Relaxed structures: amorphous SiO2/HfO2 with an oxide layer of 75% Mo and 25% Al

Each slab has the added oxide between SiO2 below and HfO2 above. Learned potentials melted, quenched and relaxed it. DFT then relaxed only its middle, for up to 12 steps.

A slab (Al2Hf24Mo6O117Si24), relaxed in r2SCAN:
173
Lattice="10.5 0 0 0 10.5 0 0 0 30" pbc="T T F"
O 1.002 2.716 5.193
O 2.278 7.878 5.215
O 2.104 0.169 5.256
O 9.487 4.816 5.31
O 1.642 5.239 5.322
O 3.65 2.209 5.458
O 10.461 9.365 5.518
Si 0.465 4.179 5.735
Si 2.14 1.703 5.808
Si 1.547 9.244 5.797
O 4.192 6.049 5.9
Si 2.596 6.413 5.92
O 9.032 7.354 5.901
O 7.857 9.764 5.864
O 6.905 5.936 5.958
O 5.622 3.816 6.057
O 6.033 1.217 6.23
Si 8.516 5.862 6.171
Si 9.152 8.893 6.329
Si 4.952 2.414 6.406
Si 5.515 5.344 6.573
Si 6.982 0.121 6.932
O 0.287 3.91 7.325
O 2.01 1.713 7.444
O 1.738 9.137 7.4
O 2.138 6.531 7.475
O 8.753 5.523 7.735
O 6.092 9.52 7.762
O 8.085 0.843 7.915
O 4.447 2.524 7.956
O 9.304 9.105 7.965
O 5.449 5.414 8.209
O 3.814 0.083 8.324
Si 2.284 7.912 8.297
Si 9.769 4.477 8.425
Si 3.244 1.565 8.486
O 3.886 8.082 8.546
Si 4.805 9.402 8.733
Si 8.867 10.325 8.932
O 9.126 3.226 9.139
O 0.072 5.361 9.532
O 9.944 0.788 9.636
O 1.403 7.703 9.64
Si 5.528 4.954 9.742
O 2.69 1.771 9.96
O 8.026 9.668 10.136
O 4.303 3.957 10.221
O 6.939 4.32 10.207
Si 9.621 2.228 10.302
O 5.176 9.549 10.303
Si 1.015 6.323 10.391
O 5.01 6.139 10.787
O 2.33 5.606 10.917
O 0.478 2.709 11.018
Si 1.76 1.723 11.28
O 8.335 2.262 11.302
Si 3.797 5.13 11.291
O 1.235 0.239 11.577
Si 7.427 3.578 11.589
O 7.934 7.55 11.669
Si 8.076 9.231 11.689
O 0.182 6.669 11.762
Si 5.179 9.962 11.887
O 4.904 1.065 12.032
O 8.431 4.688 12.308
O 9.53 9.444 12.336
O 6.729 9.736 12.403
O 2.631 2.287 12.513
Mo 9.048 6.389 12.505
O 6.219 3.256 12.559
O 4.081 9.148 12.719
O 3.9 4.511 12.759
Mo 4.426 2.655 12.935
Si 0.458 10.124 12.896
O 1.494 9.004 13.435
O 0.054 0.782 13.88
Si 3.041 9.086 14.032
O 9.199 6.795 14.088
O 4.509 2.358 14.558
O 3.283 7.592 14.663
O 3.287 10.314 14.988
O 4.869 5.21 15.124
O 8.909 4.627 15.433
Al 0.242 1.217 15.565
O 1.749 2.078 15.8
O 2.198 5.012 15.844
Mo 3.604 6.112 15.761
O 8.823 8.444 15.915
O 9.099 1.795 16.026
O 6.61 6.876 16.276
O 6.527 9.725 16.327
O 0.67 10.066 16.283
Hf 3.292 0.878 16.809
Al 1.922 3.539 16.878
Mo 8.983 3.774 16.883
O 0.155 7.231 16.919
Mo 7.356 8.228 16.944
Hf 7.391 0.991 16.963
O 5.29 1.364 17.176
O 0.189 3.388 17.225
O 7.284 3.04 17.265
Mo 10.255 8.941 17.326
O 3.538 3.123 17.439
O 4.08 6.576 17.386
O 3.841 9.714 17.738
O 8.902 10.208 17.657
O 8.95 4.991 18.288
O 1.948 1.075 18.363
O 8.665 7.831 18.39
Hf 5.244 3.045 18.637
O 1.312 5.132 18.644
O 6.231 8.295 18.747
O 6.406 4.853 18.823
O 6.933 0.988 18.901
O 0.67 8.518 18.921
Hf 10.308 6.434 18.976
Hf 5.107 10.247 19.156
Hf 5.113 6.359 19.256
O 4.111 4.515 19.608
O 4.324 1.609 19.715
O 8.964 2.951 20.217
O 3.437 6.893 20.167
Hf 2.345 1.196 20.263
Hf 7.797 4.582 20.32
Hf 2.312 4.911 20.338
Hf 7.734 8.315 20.385
Hf 2.133 8.454 20.438
O 3.573 9.811 20.381
Hf 8.039 1.223 20.546
O 8.857 6.43 20.457
O 8.871 9.926 20.477
O 6.426 3.037 20.762
O 1.585 3.055 20.756
O 0.991 6.572 20.798
O 6.287 6.613 20.855
O 6.324 9.921 20.868
O 1.122 10.167 20.919
O 2.27 1.304 22.5
O 7.517 1.3 22.488
O 2.273 4.801 22.507
O 7.52 4.806 22.491
O 2.271 8.296 22.5
O 7.519 8.298 22.495
O 4.991 1.292 22.688
O 10.246 1.302 22.69
O 4.996 4.795 22.697
O 10.247 4.799 22.694
O 4.994 8.293 22.694
O 10.245 8.3 22.688
Hf 6.107 3.044 22.972
Hf 0.864 3.05 22.988
Hf 0.865 6.55 22.985
Hf 6.113 6.545 22.982
Hf 0.862 10.049 22.98
Hf 6.108 10.045 22.977
Hf 3.526 1.291 24.085
Hf 8.773 1.299 24.074
Hf 3.529 4.792 24.09
Hf 8.774 4.799 24.077
Hf 3.526 8.291 24.085
Hf 8.777 8.299 24.077
O 7.482 3.051 24.439
O 7.482 10.055 24.446
O 2.234 3.044 24.463
O 4.678 3.039 24.507
O 9.922 3.048 24.509
O 4.678 6.541 24.512
O 2.234 6.551 24.462
O 7.484 6.55 24.456
O 9.924 6.551 24.503
O 2.235 10.048 24.451
O 4.677 10.041 24.51
O 9.923 10.049 24.502

A slab (Al2Hf24Mo6O117Si24), relaxed in r2SCAN:
173
Lattice="10.5 0 0 0 10.5 0 0 0 30" pbc="T T F"
O 3.56 4.599 5.075
O 1.228 3.155 5.278
O 6.222 5.467 5.329
O 5.62 2.829 5.402
O 1.014 5.761 5.428
O 0.452 0.403 5.673
Si 5.069 4.354 5.722
Si 2.032 4.522 5.727
O 8.871 6.285 5.743
O 6.392 0.08 5.786
O 6.923 8.059 5.851
O 0.21 8.219 5.933
Si 7.275 6.494 6.084
Si 0.953 1.858 6.239
Si 10.4 6.647 6.229
Si 6.131 1.59 6.353
Si 10.399 9.663 6.605
Si 7.186 9.444 6.665
O 2.431 1.623 6.848
O 8.786 9.761 6.776
O 7.603 1.926 6.913
O 10.278 2.245 7.293
O 4.848 4.446 7.329
O 2.263 4.556 7.339
O 5.017 1.381 7.507
O 8.531 4.134 7.668
O 7.056 6.276 7.676
Si 8.781 2.547 7.8
O 0.083 6.417 7.839
Si 3.51 1.493 8.041
O 0.661 9.747 8.051
O 6.623 9.384 8.2
Si 3.548 4.322 8.298
Si 7.683 5.137 8.607
O 3.064 0.186 8.85
O 3.448 2.837 8.945
Si 1.586 10.188 9.314
O 8.3 2.217 9.383
O 6.604 4.194 9.392
Si 10.316 6.029 9.37
O 3.659 5.419 9.477
O 4.689 8.435 9.481
O 8.737 5.759 9.643
Si 6.263 8.772 9.639
O 0.615 4.705 9.87
O 0.84 0.889 10.091
Si 7.003 2.828 10.212
O 2.103 8.953 10.239
O 0.195 7.251 10.349
O 5.727 1.808 10.449
O 6.926 7.51 10.447
O 6.665 9.974 10.648
Si 3.628 8.654 10.69
Si 3.7 5.61 11.092
Si 5.574 0.437 11.334
Si 0.912 4.448 11.466
O 3.644 7.205 11.466
O 4.234 9.99 11.454
Si 0.678 1.296 11.687
O 7.266 3.375 11.733
O 2.465 4.806 11.738
O 5.003 4.895 11.731
O 0.559 2.92 11.818
Si 10.447 7.18 11.961
Si 7.415 7.366 12.004
O 8.948 7.739 12.234
O 9.981 0.384 12.333
O 0.074 5.577 12.315
O 1.889 0.599 12.533
Si 6.389 4.527 12.464
O 7.253 5.865 12.553
O 0.892 8.162 12.793
O 5.982 0.743 12.89
O 6.518 8.315 12.996
Al 0.743 9.872 13.072
O 6.033 4.059 14.014
O 3.33 3.249 14.091
Mo 6.144 9.788 14.077
O 4.683 9.539 14.884
O 0.67 9.772 14.89
Mo 4.516 3.897 15.073
O 7.327 10.138 15.238
O 9.671 5.308 15.259
O 4.007 5.545 15.675
O 2.069 7.53 16.278
Mo 0.787 8.745 16.288
O 6.513 7.594 16.428
O 2.668 1.011 16.471
O 4.738 2.834 16.485
O 9.724 7.797 16.556
O 2.366 3.821 16.71
Mo 9.616 5.899 16.817
Hf 2.82 5.8 17.338
Mo 2.862 2.288 17.531
O 8.189 5.182 17.526
O 0.709 5.434 17.569
O 0.959 9.823 17.613
O 4.526 9.058 17.799
Mo 5.728 7.743 17.906
O 4.618 6.249 18.236
O 1.613 1.92 18.872
O 4.043 1.874 18.944
O 2.914 4.521 19.152
O 6.838 6.873 19.215
O 2.226 6.972 19.159
O 6.462 9.213 19.186
O 9.603 1.249 19.442
O 9.707 6.511 19.418
O 9.623 9.241 19.405
O 6.423 1.219 19.496
O 9.781 4.045 19.487
Hf 4.706 10.433 19.536
O 6.118 4.314 19.593
Hf 8.027 5.128 19.725
O 2.74 9.874 19.682
Hf 0.781 10.453 19.653
Hf 0.938 5.261 19.787
Al 4.509 5.041 19.948
Hf 8.04 10.483 19.873
Hf 2.775 2.459 20.812
Hf 2.713 8.012 20.822
Hf 6.165 2.648 20.913
Hf 9.795 2.603 20.924
Hf 9.716 7.838 20.921
Hf 6.335 7.813 20.985
O 4.629 8.916 20.953
O 7.976 3.625 21.131
O 1.167 3.697 21.093
O 4.531 6.4 21.14
O 0.927 8.965 21.121
O 4.336 3.678 21.163
O 4.46 1.115 21.333
O 1.017 1.167 21.337
O 7.965 8.979 21.293
O 7.976 6.371 21.393
O 0.981 6.453 21.397
O 8.051 1.167 21.462
O 2.742 2.298 23.028
O 6.245 2.301 23.025
O 9.736 2.304 23.029
O 2.758 7.547 23.021
O 6.252 7.551 23.021
O 9.744 7.552 23.028
O 2.751 5.02 23.221
O 6.251 5.022 23.224
O 9.75 5.026 23.231
O 2.747 10.272 23.217
O 6.251 10.275 23.216
O 9.749 10.274 23.22
Hf 0.998 0.888 23.511
Hf 4.499 0.889 23.506
Hf 7.999 0.893 23.509
Hf 1.003 6.135 23.511
Hf 4.502 6.138 23.508
Hf 7.999 6.141 23.513
Hf 2.748 3.552 24.614
Hf 6.247 3.552 24.613
Hf 9.746 3.553 24.618
Hf 2.753 8.8 24.606
Hf 6.252 8.803 24.606
Hf 9.75 8.805 24.611
O 0.992 2.256 24.984
O 4.497 2.258 24.981
O 7.992 2.26 24.986
O 1.002 4.698 25.043
O 4.497 4.701 25.039
O 7.997 4.703 25.043
O 1.008 7.506 24.978
O 4.506 7.509 24.979
O 7.996 7.511 24.985
O 1 9.947 25.037
O 4.5 9.951 25.031
O 8.002 9.954 25.034

A slab (Al2Hf24Mo6O117Si24), relaxed in r2SCAN:
173
Lattice="10.5 0 0 0 10.5 0 0 0 30" pbc="T T F"
O 8.038 7.598 5.061
O 1.297 8.131 5.147
O 9.515 9.741 5.084
O 1.598 0.231 5.311
O 1.614 5.299 5.264
O 8.597 4.931 5.447
O 6.602 9.758 5.54
O 2.584 2.646 5.561
Si 0.568 9.525 5.644
Si 8.099 9.102 5.691
O 4.185 0.449 6.022
Si 8.619 6.443 6.025
Si 1.216 6.733 5.987
Si 2.69 1.112 6.144
O 0.085 3.268 6.059
Si 1.607 3.85 6.069
O 10.165 6.702 6.427
Si 9.147 3.828 6.522
O 7.977 2.748 6.688
Si 5.559 10.349 6.68
O 2.138 6.81 7.322
O 8.351 9.051 7.303
O 0.426 9.484 7.271
O 6.371 1.012 7.427
O 7.773 6.522 7.398
O 2.039 4.202 7.587
O 2.243 1.185 7.713
O 9.152 0.88 7.888
Si 7.746 1.691 7.884
O 5.19 9.317 7.912
O 9.245 4.48 8.031
Si 9.56 9.828 8.058
Si 2.451 5.575 8.335
Si 8.066 5.465 8.578
O 4.051 5.562 8.581
O 6.657 4.666 8.658
O 5.972 7.139 9.113
Si 2.019 1.084 9.306
Si 5.534 8.651 9.344
O 7.498 2.247 9.396
Si 5.484 5.608 9.352
O 1.458 5.755 9.558
O 9.691 9.548 9.65
O 0.477 1.329 9.766
O 2.305 10.041 9.827
O 2.844 2.32 9.987
O 8.608 6.078 9.968
O 6.735 9.34 10.256
O 4.307 8.653 10.403
Si 10.082 0.292 10.647
O 5.563 5.33 10.919
Si 7.936 2.386 10.953
Si 2.836 8.981 10.98
O 8.882 3.721 11.13
Si 1.607 5.933 11.139
O 8.789 1.039 11.249
Si 9.113 5.305 11.299
O 2.179 7.476 11.312
Si 2.826 2.975 11.493
O 2.385 4.569 11.617
O 0.096 5.778 11.743
O 0.392 10.258 11.921
O 4.307 2.891 12.036
O 6.792 2.429 12.075
Mo 6.801 8.98 12.121
O 1.88 1.956 12.346
Al 6.317 5.769 12.43
O 2.851 9.862 12.356
O 8.192 5.92 12.512
O 5.876 7.503 12.525
Si 1.63 0.388 12.778
O 8.37 8.604 12.859
Si 5.57 2.988 13.03
O 6.116 10.239 12.976
O 5.912 4.491 13.473
O 0.29 7.702 13.776
Mo 9.297 7.01 14.068
O 1.281 0.433 14.315
O 5.183 2.14 14.354
O 7.217 6.682 14.714
O 9.666 5.59 14.943
O 10.294 2.949 15.343
O 5.686 8.785 15.541
Al 0.845 1.533 15.556
O 8.906 8.163 15.7
O 4.139 4.657 15.863
O 3.704 10.367 15.94
Hf 4.121 1.818 15.984
Mo 6.98 7.681 16.121
O 2.255 2.216 16.288
O 10.121 0.363 16.379
O 3.611 7.588 16.456
Si 4.34 9.054 16.534
O 7.908 3.695 16.709
Mo 9.591 3.799 16.797
Mo 3.698 5.785 17.056
O 6.243 6.631 17.292
Mo 9.523 9.494 17.302
O 2.032 5.434 17.359
O 7.595 8.962 17.502
O 5.2 2.066 17.601
O 10.016 5.35 17.68
O 0.383 8.509 17.722
O 4.886 9.293 18.024
O 10.119 2.641 18.066
O 4.532 5.233 18.562
O 9.236 10.173 18.911
Hf 0.861 5.569 19.234
Hf 6.338 8.927 19.289
O 1.329 0.304 19.386
Hf 5.977 2.179 19.36
O 2.027 3.807 19.417
O 2.203 7.256 19.406
O 7.495 7.232 19.522
O 6.827 0.358 19.628
O 7.031 3.913 19.578
Hf 0.827 2.146 19.783
Hf 6.051 5.763 19.89
Hf 0.907 8.937 19.941
O 10.254 7.096 20.047
O 5.045 7.652 20.182
O 10.092 4.388 20.329
O 4.494 2.469 20.473
O 9.596 1.879 20.773
Hf 8.396 0.3 21.064
Hf 8.46 3.689 21.092
Hf 3.178 3.776 21.102
Hf 3.294 7.139 21.098
Hf 8.671 7.469 21.146
O 4.605 5.37 21.208
O 9.803 9.261 21.238
O 7.244 9.016 21.419
O 7.228 2.031 21.542
O 1.822 2.295 21.538
O 1.998 5.567 21.476
O 7.506 5.594 21.513
O 2.11 8.798 21.5
O 3.189 0.291 23.194
O 8.439 0.291 23.198
O 3.186 3.791 23.196
O 8.438 3.791 23.2
O 3.189 7.291 23.192
O 8.44 7.29 23.198
O 0.66 0.291 23.386
O 5.911 0.291 23.39
O 0.659 3.792 23.39
O 5.909 3.789 23.39
O 0.66 7.291 23.39
O 5.913 7.29 23.389
Hf 1.775 2.042 23.677
Hf 7.026 2.041 23.682
Hf 1.774 5.542 23.677
Hf 7.025 5.539 23.68
Hf 1.776 9.041 23.675
Hf 7.027 9.04 23.68
Hf 4.439 0.289 24.78
Hf 9.691 0.289 24.781
Hf 4.438 3.788 24.78
Hf 9.689 3.79 24.784
Hf 4.439 7.289 24.777
Hf 9.69 7.291 24.782
O 3.144 9.044 25.15
O 0.337 2.039 25.204
O 3.143 2.042 25.152
O 5.585 2.04 25.207
O 8.395 2.043 25.157
O 0.336 5.541 25.205
O 3.142 5.545 25.151
O 5.584 5.538 25.202
O 8.393 5.542 25.156
O 0.337 9.041 25.203
O 5.586 9.039 25.203
O 8.394 9.043 25.155

A slab (Al2Hf24Mo6O117Si24), relaxed in r2SCAN:
173
Lattice="10.5 0 0 0 10.5 0 0 0 30" pbc="T T F"
O 3.55 8.438 5.144
O 6.117 7.909 5.206
O 0.806 8.001 5.339
O 8.722 7.001 5.377
O 2.307 5.9 5.586
O 5.354 0.035 5.803
O 6.654 5.325 5.847
Si 2.321 7.546 5.766
Si 4.986 8.916 5.831
Si 7.18 6.887 5.936
O 6.625 2.439 6.208
Si 10.06 7.42 6.243
Si 6.469 0.862 6.728
O 7.717 10.283 6.672
O 0.992 3.598 6.779
Si 6.401 3.985 6.789
Si 1.484 5.181 6.834
O 0.138 6.085 7.004
O 9.618 8.591 7.295
O 4.889 4.062 7.359
O 7.299 7.582 7.422
O 2.421 7.739 7.381
O 4.834 8.659 7.437
Si 8.091 9.01 7.659
O 7.447 4.266 7.988
Si 1.266 2.675 8.114
O 2.571 5.163 8.06
O 0.709 1.144 8.227
Si 3.432 8.661 8.231
O 2.777 10.134 8.224
O 2.889 2.609 8.305
O 6.251 1.048 8.353
Si 3.678 4.028 8.425
Si 1.544 0.074 9.169
O 0.436 3.48 9.242
O 7.834 9.575 9.152
Si 7.329 5.111 9.347
O 8.539 6.159 9.543
O 0.641 9.259 9.506
Si 6.895 0.311 9.687
O 5.94 5.907 9.714
O 3.66 8.145 9.706
O 4.18 4.114 9.947
O 7.508 4.002 10.511
O 7.793 1.263 10.646
O 5.703 10.226 10.603
O 2.071 0.55 10.698
Si 0.343 3.729 10.816
Si 4.876 5.285 10.807
Si 9.183 6.237 11.029
Si 0.435 8.688 11.008
O 10.44 5.25 11.12
O 9.673 7.747 11.2
Si 3.385 7.819 11.248
O 1.873 3.679 11.369
O 3.768 6.271 11.417
O 9.847 2.646 11.494
O 1.799 7.987 11.548
O 0.143 9.986 11.944
Si 8.491 1.873 11.989
Si 7.237 4.434 12.08
O 5.659 4.753 12.117
Si 1.482 0.349 12.249
O 8.155 5.784 12.212
O 4.299 8.747 12.19
Si 5.598 9.742 12.163
O 6.94 8.985 12.642
O 7.612 3.029 12.802
Si 2.272 3.107 12.8
O 1.345 1.788 12.942
O 5.393 0.499 13.14
O 8.696 0.744 13.105
O 3.793 2.852 13.136
Al 8.25 9.64 13.519
O 2.137 10.075 13.54
O 9.517 8.377 13.876
O 1.627 4.139 13.95
Al 4.717 1.732 14.08
O 6.921 5.036 14.475
O 10.456 5.804 14.901
Mo 10.35 7.477 15.172
O 3.626 1.066 15.317
O 7.856 9.764 15.367
O 5.646 2.491 15.471
Hf 2.069 10.282 15.481
O 1.424 8.211 15.606
O 1.122 1.938 15.712
Mo 1.49 3.628 15.707
Mo 6.972 3.849 15.69
O 8.554 3.236 15.805
O 3.875 9.015 15.835
O 3.185 3.631 16.208
O 10.42 10.244 16.344
O 9.263 7.764 16.595
Mo 8.827 9.714 16.832
Hf 4.024 1.954 17.145
O 0.769 4.417 17.116
O 6.519 4.646 17.264
O 6.079 7.993 17.418
Mo 4.615 9.033 17.397
O 2.603 0.432 17.518
O 5.273 0.244 17.634
O 8.111 0.511 17.777
O 3.386 8.46 18.506
O 5.38 2.58 18.606
O 8.537 8.797 18.724
O 2.813 2.682 18.779
O 2.731 5.874 18.936
O 0.243 2.472 18.992
O 0.241 6.102 19.04
O 7.928 6.083 19.05
O 0.687 9.507 19.108
O 7.851 2.659 19.19
Hf 1.314 4.308 19.173
Hf 1.498 0.914 19.266
Hf 6.583 0.974 19.297
Hf 6.732 4.321 19.259
Hf 1.497 7.65 19.418
Mo 6.939 7.819 19.359
O 6.109 9.354 19.629
O 5.542 6.735 19.726
Hf 4.037 2.527 20.542
Hf 9.35 2.487 20.547
O 5.169 4.304 20.523
Hf 3.853 5.904 20.578
Hf 9.351 5.991 20.558
Hf 9.533 9.558 20.561
O 10.439 4.263 20.708
O 8.032 0.623 20.803
O 0.01 0.777 20.802
O 5.413 1.193 20.806
O 2.629 1.034 20.861
O 10.446 7.765 20.861
O 2.611 4.25 20.961
O 7.935 4.38 21.004
O 2.651 7.545 20.994
O 7.851 7.802 20.979
O 3.827 2.539 22.661
O 9.076 2.536 22.66
O 3.828 6.028 22.66
O 9.076 6.033 22.659
O 3.83 9.528 22.655
O 9.082 9.53 22.659
O 6.553 9.53 22.848
O 1.297 2.531 22.85
O 6.547 2.533 22.854
O 1.298 6.03 22.851
O 6.549 6.031 22.856
O 1.302 9.531 22.858
Hf 2.414 0.783 23.14
Hf 7.665 0.783 23.136
Hf 2.417 4.282 23.142
Hf 7.666 4.282 23.142
Hf 2.417 7.78 23.138
Hf 7.669 7.78 23.141
Hf 5.079 2.531 24.246
Hf 10.328 2.531 24.244
Hf 5.079 6.029 24.247
Hf 10.33 6.03 24.245
Hf 5.082 9.529 24.239
Hf 10.329 9.53 24.247
O 3.783 0.784 24.611
O 9.03 0.785 24.612
O 3.784 4.288 24.62
O 9.034 4.288 24.617
O 3.786 7.782 24.61
O 9.036 7.783 24.617
O 0.973 0.783 24.669
O 6.224 0.778 24.661
O 0.977 4.279 24.668
O 6.228 4.278 24.671
O 0.979 7.779 24.667
O 6.229 7.783 24.668

A slab (Al2Hf24Mo6O117Si24), relaxed in r2SCAN:
173
Lattice="10.5 0 0 0 10.5 0 0 0 30" pbc="T T F"
O 10.174 3.996 5.164
O 0.719 6.55 5.232
O 10.313 9.225 5.325
O 7.575 3.194 5.466
O 2.319 4.42 5.542
O 6.128 1.006 5.642
O 9.475 1.37 5.555
O 4.923 3.544 5.817
Si 0.816 5 5.796
Si 9.132 2.937 5.872
Si 0.765 8.012 5.935
O 2.261 8.677 5.996
Si 6.217 2.586 6.143
O 4.152 6.164 6.085
Si 10.264 0.127 6.209
O 5.412 8.695 6.219
Si 3.755 4.588 6.315
O 3.888 0.28 6.395
O 1.303 0.606 6.425
Si 5.433 10.312 6.536
Si 2.505 10.096 6.798
Si 4.936 7.294 6.961
O 0.504 5.069 7.394
O 6.242 6.45 7.408
O 9.269 3.171 7.476
O 0.287 7.834 7.48
O 9.679 10.195 7.672
O 6.409 2.52 7.768
O 8.171 8.088 7.829
O 3.454 4.271 7.879
O 6.099 10.469 8.019
Si 9.619 8.668 8.23
Si 9.75 4.507 8.262
O 4.032 7.667 8.265
O 8.523 5.543 8.388
Si 7.463 6.754 8.401
O 2.544 9.824 8.39
Si 6.594 1.3 8.829
Si 3.284 8.697 9.272
O 8.055 1.157 9.523
Si 3.332 4.323 9.475
O 10.312 4.072 9.712
O 9.823 8.423 9.79
O 2.452 2.986 9.948
O 6.796 7.009 9.851
O 2.137 5.314 10.049
O 5.579 1.619 10.063
O 4.388 9.415 10.201
O 4.709 4.664 10.281
O 2.217 7.999 10.263
Si 1.242 3.998 10.467
Si 8.512 1.038 11.091
Si 6.843 7.182 11.444
Si 9.486 8.629 11.354
O 9.848 1.853 11.451
O 8.691 10 11.486
Si 5.745 1.653 11.682
O 8.397 7.484 11.824
Si 4.594 9.366 11.805
Si 5.032 4.641 11.898
Si 1.911 8.082 11.855
O 7.316 1.559 12.034
O 5.794 8.263 12.001
O 0.964 3.76 12.052
O 6.487 5.643 12.101
O 0.42 8.708 12.092
O 4.989 0.356 12.31
O 5.304 3.093 12.265
O 8.867 4.044 12.531
O 3.178 8.912 12.483
Si 10.074 3.02 12.582
O 1.77 6.668 12.605
O 3.882 5.229 12.794
Al 7.849 5.104 13.397
Mo 2.171 5.373 13.895
O 10.291 2.284 14.03
O 8.877 6.337 14.172
O 0.57 5.044 14.367
O 2.728 3.609 14.542
O 6.883 4.472 14.626
O 9.137 10.173 14.644
O 5.722 7.386 14.775
Mo 9.452 1.181 15.323
O 2.719 6.256 15.3
O 7.905 1.951 15.733
Mo 9.236 6.299 15.946
O 4.927 2.955 16.08
Mo 3.136 3.205 16.276
Hf 6.837 3.606 16.364
Mo 5.764 7.18 16.458
O 7.896 7.217 16.517
O 2.582 1.653 16.551
O 0.093 7.211 16.609
O 9.02 4.64 16.651
O 10.303 0.935 16.838
O 1.49 4.411 16.93
Al 2.665 5.992 17.146
O 6.135 5.493 17.155
O 4.046 7.251 17.171
O 6.108 8.633 17.443
O 3.741 4.606 17.559
O 5.753 0.865 17.714
O 6.742 3.298 18.38
Hf 0.19 4.184 18.508
O 1.788 6.621 18.53
O 1.232 2.406 18.772
O 9.288 2.685 18.794
O 9.157 9.48 18.83
O 1.15 9.654 18.796
O 3.817 9.841 18.919
O 3.962 2.475 18.984
O 9.574 6.031 18.97
Hf 0.111 7.884 19
Hf 10.382 0.826 19.069
Mo 5.036 0.866 19.233
Hf 5.092 4.309 19.159
Hf 5.048 8.141 19.203
O 4.426 6.202 19.455
O 6.873 7.545 19.895
O 6.022 9.825 20.005
O 1.392 4.506 20.142
Hf 7.854 2.861 20.224
O 6.16 1.743 20.373
Hf 2.418 2.596 20.416
O 6.676 4.667 20.422
Hf 2.616 6.175 20.425
Hf 7.932 9.442 20.397
Hf 8.139 6.068 20.457
Hf 2.379 9.691 20.453
O 1.294 7.831 20.635
O 1.137 0.865 20.709
O 8.855 0.862 20.666
O 3.673 0.876 20.928
O 3.806 4.256 20.878
O 9.15 4.309 20.943
O 9.194 7.871 20.904
O 3.804 8.064 20.902
O 2.651 2.646 22.552
O 7.902 2.648 22.557
O 2.643 6.132 22.555
O 7.892 6.132 22.557
O 2.65 9.636 22.554
O 7.902 9.636 22.555
O 5.176 2.641 22.75
O 10.425 2.638 22.747
O 10.426 9.633 22.744
O 5.168 6.14 22.756
O 10.419 6.134 22.752
O 5.172 9.637 22.751
Hf 4.061 0.891 23.039
Hf 9.312 0.885 23.037
Hf 4.055 4.389 23.042
Hf 9.302 4.385 23.043
Hf 4.055 7.888 23.043
Hf 9.307 7.883 23.04
Hf 1.393 2.637 24.135
Hf 6.644 2.64 24.14
Hf 1.388 6.133 24.139
Hf 6.639 6.138 24.143
Hf 1.392 9.633 24.135
Hf 6.642 9.637 24.137
O 2.683 0.889 24.503
O 7.935 0.89 24.504
O 2.679 4.386 24.513
O 7.929 4.389 24.518
O 2.68 7.885 24.51
O 7.932 7.886 24.508
O 0.244 0.883 24.562
O 5.495 0.889 24.565
O 0.238 4.384 24.569
O 5.488 4.389 24.571
O 0.241 7.886 24.567
O 5.491 7.892 24.572
